Relaxed surfaces of PdBa2 (P42/mnm)

Miller indices refer to the conventional cell with roughly a = 7.6 Å, c = 4.7 Å. A slab's termination, or an adsorbate's site, needn't be the most stable one. Unless it was free, the lattice is the bulk crystal's, which may come from another functional.

A (110) slab (12 Ba and 6 Pd atoms), relaxed in r2SCAN:
18
Lattice="4.6834 0 0 0 10.7381 0 0 0 30.8605" pbc="T T F"
Ba 0 0 7.983
Pd 2.342 0 9.982
Ba 2.342 3.254 10.039
Ba 2.342 7.484 10.039
Pd 0 5.369 10.211
Ba 0 0 12.2
Ba 0 5.369 13.278
Pd 0 0 15.43
Ba 2.342 2.154 15.43
Pd 2.342 5.369 15.43
Ba 2.342 8.584 15.43
Ba 0 5.369 17.582
Ba 0 0 18.661
Pd 0 5.369 20.649
Ba 2.342 3.254 20.821
Ba 2.342 7.484 20.821
Pd 2.342 0 20.878
Ba 0 0 22.878

A (210) slab (20 Ba and 10 Pd atoms), relaxed in r2SCAN with the first 16 atoms held:
30
Lattice="4.6834 0 0 0 16.9785 0 0 0 33.8143" pbc="T T F"
Ba 2.342 5.446 12.332
Pd 2.342 8.489 13.346
Ba 2.342 11.533 14.36
Ba 0 2.381 14.691
Pd 0 13.583 15.044
Ba 0 7.806 15.396
Ba 2.342 15.633 15.727
Pd 2.342 1.698 16.742
Ba 2.342 4.741 17.756
Ba 0 12.568 18.087
Pd 0 6.791 18.44
Ba 0 1.014 18.792
Ba 2.342 8.842 19.123
Pd 2.342 11.885 20.137
Ba 2.342 14.928 21.152
Ba 0 5.777 21.483
Ba 0 15.361 8.085
Pd 2.342 15.366 9.997
Ba 2.342 1.429 10.858
Ba 0 9.323 11.411
Pd 0 3.37 11.785
Ba 0 14.564 12.039
Pd 0 0.026 21.703
Ba 0 11.031 22.051
Ba 2.342 1.967 22.543
Pd 2.342 5.097 23.604
Ba 2.342 8.21 24.661
Pd 0 10.416 25.051
Ba 0 4.46 25.488
Ba 2.342 12.388 25.456

A (100) slab (8 Ba and 4 Pd atoms), relaxed in r2SCAN with the first 4 atoms held:
12
Lattice="4.6834 0 0 0 7.593 0 0 0 30.2459" pbc="T T F"
Pd 2.342 3.797 13.225
Ba 0 2.268 14.753
Ba 2.342 6.065 15.493
Pd 0 0 17.021
Ba 2.342 5.955 8.213
Pd 0 7.466 9.507
Ba 2.342 1.715 10.754
Ba 0 5.496 11.894
Ba 2.342 1.7 18.352
Ba 0 5.511 19.492
Pd 2.342 3.67 20.739
Ba 0 2.158 22.033

A (310) slab (20 Ba and 10 Pd atoms), relaxed in r2SCAN with the first 17 atoms held:
30
Lattice="4.6834 0 0 0 24.0112 0 0 0 30.7051" pbc="T T F"
Pd 0 2.401 12.234
Pd 2.342 14.407 12.234
Ba 0 8.17 12.702
Ba 2.342 4.334 13.201
Ba 2.342 17.276 13.669
Ba 0 13.44 14.167
Pd 2.342 7.203 14.635
Pd 0 19.209 14.635
Ba 0 0.967 15.103
Ba 2.342 21.142 15.602
Ba 2.342 10.073 16.07
Ba 0 6.237 16.568
Pd 2.342 0 17.036
Pd 0 12.006 17.036
Ba 0 17.774 17.504
Ba 2.342 13.939 18.003
Ba 2.342 2.869 18.471
Ba 0 21.793 7.988
Pd 2.342 21.694 9.898
Ba 0 15.389 10.467
Ba 2.342 0.62 11.072
Ba 0 20.661 11.828
Ba 0 22.906 18.805
Pd 0 4.931 19.384
Pd 2.342 16.835 19.524
Ba 2.342 6.712 20.232
Ba 2.342 19.752 21.01
Ba 0 15.921 21.299
Pd 0 21.891 21.687
Ba 2.342 23.794 22.346
